Relaxed structures from a DFT study of a free-standing (110) film of 6 cation layers cut from tetragonal (P42/nmc) HfO2; indexed on a 3.6 × 3.6 × 5.2 Å cell, with 1 × (O added as a peroxide) on each face per 26 Å² cell

They can include metastable forms, forms that only their symmetry keeps from distorting, and reference structures, such as a clean host or a free molecule. Many lattices were held, and may come from another functional. Learned potentials proposed many of the starting structures, and made any amorphous part.

A film (12 Hf and 26 O atoms), relaxed in r2SCAN+rVV10:
38
Lattice="5.0421 0 0 0 5.1571 0 0 0 28.9" pbc="T T F"
O 0.58 0.857 6.988
O 1.648 1.917 7.006
O 3.664 3.893 7.22
Hf 2.363 0.073 7.953
Hf 4.927 2.604 8.184
O 3.668 1.119 9.075
O 1.279 3.951 9.076
O 1.123 1.367 9.526
O 3.941 3.584 9.764
Hf 2.479 2.431 10.591
Hf 0.031 5.086 10.667
O 3.901 1.504 11.734
O 1.322 3.639 11.77
O 1.351 1.031 11.98
O 3.964 4.182 12.166
Hf 0.021 2.554 13.128
Hf 2.536 5.107 13.245
O 3.785 1.019 14.443
O 1.261 4.035 14.447
O 1.262 1.503 14.452
O 3.784 3.486 14.453
Hf 5.027 5.108 15.649
Hf 2.493 2.565 15.773
O 3.584 4.204 16.729
O 1.155 1.039 16.924
O 1.187 3.647 17.124
O 3.648 1.523 17.169
Hf 2.482 5.1 18.232
Hf 0.035 2.441 18.309
O 3.616 3.598 19.133
O 1.392 1.38 19.376
O 3.889 1.133 19.824
O 1.235 3.965 19.821
Hf 2.63 2.619 20.715
Hf 0.153 0.086 20.946
O 3.893 3.907 21.678
O 1.935 0.872 21.912
O 0.868 1.931 21.894

A film (12 Hf and 26 O atoms), relaxed in r2SCAN+rVV10:
38
Lattice="5.0421 0 0 0 5.1571 0 0 0 29.4" pbc="T T F"
O 3.049 0.65 7.012
O 4.131 4.76 7.027
O 1.083 2.877 7.385
Hf 4.846 1.431 7.956
Hf 2.375 4.151 8.267
O 3.626 2.673 8.846
O 1.2 0.581 9.19
O 3.751 0.221 9.633
O 1.506 3.366 10.058
Hf 2.689 1.742 10.557
Hf 0.166 4.611 10.925
O 3.998 3.019 11.409
O 1.227 1.038 11.884
O 3.729 0.619 12.23
O 0.979 3.794 12.722
Hf 4.806 2.184 13.176
Hf 2.285 5.068 13.588
O 3.497 3.463 14.03
O 1.218 1.488 14.541
O 3.762 1.059 14.859
O 1.483 4.242 15.37
Hf 2.696 2.637 15.812
Hf 0.174 0.364 16.224
O 4.001 3.911 16.678
O 1.251 1.929 17.171
O 3.754 1.51 17.516
O 0.982 4.685 17.991
Hf 4.815 3.093 18.476
Hf 2.291 0.805 18.843
O 3.474 4.338 19.342
O 1.23 2.326 19.768
O 3.781 1.966 20.21
O 1.355 5.031 20.554
Hf 2.606 3.553 21.133
Hf 0.135 1.116 21.444
O 3.899 4.828 22.015
O 1.934 1.897 22.388
O 0.851 2.944 22.374
